Relaxed crystal structures

NaSbF4 (P21/c), relaxed in r2SCAN+rVV10:
{"group": "P2_1/c", "cell": {"a": 7.87, "b": 5.316, "c": 8.486, "beta": 97.54}, "sites": [["Na", "4e", 0.1221, 0.2203, 0.1478], ["Sb", "4e", 0.336, 0.7366, 0.3709], ["F", "4e", 0.1221, 0.5653, 0.8488], ["F", "4e", 0.1631, 0.0353, 0.9166], ["F", "4e", 0.2623, 0.5997, 0.157], ["F", "4e", 0.394, 0.0449, 0.2332]]}

NaH2AsO4·H2O (P21/m), relaxed in r2SCAN+rVV10:
{"group": "P2_1/m", "cell": {"a": 5.353, "b": 7.06, "c": 5.844, "beta": 92.54}, "sites": [["Na", "2a", 0, 0, 0], ["H", "2e", 0.3256, 0.25, 0.7946], ["H", "2e", 0.4542, 0.25, 0.0387], ["H", "4f", 0.2526, 0.059, 0.415], ["As", "2e", 0.6882, 0.25, 0.4775], ["O", "2e", 0.2905, 0.25, 0.9581], ["O", "2e", 0.3746, 0.25, 0.5013], ["O", "2e", 0.7728, 0.25, 0.2097], ["O", "4f", 0.1926, 0.5682, 0.3542]]}

Na2Hf(OH)6 (R-3), relaxed in r2SCAN+rVV10:
{"group": "R-3", "cell": {"a": 5.913, "c": 14.005}, "sites": [["Na", "6c", 0, 0, 0.332], ["Hf", "3a", 0, 0, 0], ["O", "18f", 0.0037, 0.2966, 0.0819], ["H", "18f", -0.0266, 0.7034, 0.8499]]}

Na2Sn(OH)6 (P-3), relaxed in r2SCAN+rVV10:
{"group": "P-3", "cell": {"a": 5.862, "c": 4.601}, "sites": [["Na", "2d", "1/3", "2/3", 0.0509], ["Sn", "1a", 0, 0, 0], ["O", "6g", 0.0162, 0.3038, 0.7536], ["H", "6g", 0.1349, 0.3417, 0.5899]]}

NaB3H8 (Pmmn), relaxed in r2SCAN+rVV10:
{"group": "Pmmn", "origin": 2, "cell": {"a": 4.572, "b": 7.515, "c": 5.896}, "sites": [["Na", "2a", 0.25, 0.25, 0.0505], ["B", "2b", 0.25, 0.75, 0.5152], ["B", "4e", 0.25, 0.6317, 0.2528], ["H", "4e", 0.25, 0.5668, 0.4507], ["H", "4f", 0.5267, 0.25, 0.3783], ["H", "8g", 0.0278, 0.5673, 0.1789]]}

NaClO4·2H2O (P-1), relaxed in r2SCAN+rVV10:
{"group": "P-1", "cell": {"a": 6.012, "b": 6.895, "c": 7.399, "alpha": 63.9, "beta": 84.4, "gamma": 68.81}, "sites": [["Na", "2i", 0.2067, 0.1092, 0.0121], ["H", "2i", 0.1463, 0.6947, 0.3107], ["H", "2i", 0.2711, 0.6107, 0.1544], ["H", "2i", 0.4523, 0.1743, 0.6405], ["H", "2i", 0.4478, 0.929, 0.7257], ["Cl", "2i", 0.2218, 0.6451, 0.7242], ["O", "2i", 0.0303, 0.8432, 0.7263], ["O", "2i", 0.1612, 0.7465, 0.1664], ["O", "2i", 0.1542, 0.5675, 0.5929], ["O", "2i", 0.2816, 0.4581, 0.9269], ["O", "2i", 0.4335, 0.7068, 0.6528], ["O", "2i", 0.4529, 0.0439, 0.7661]]}
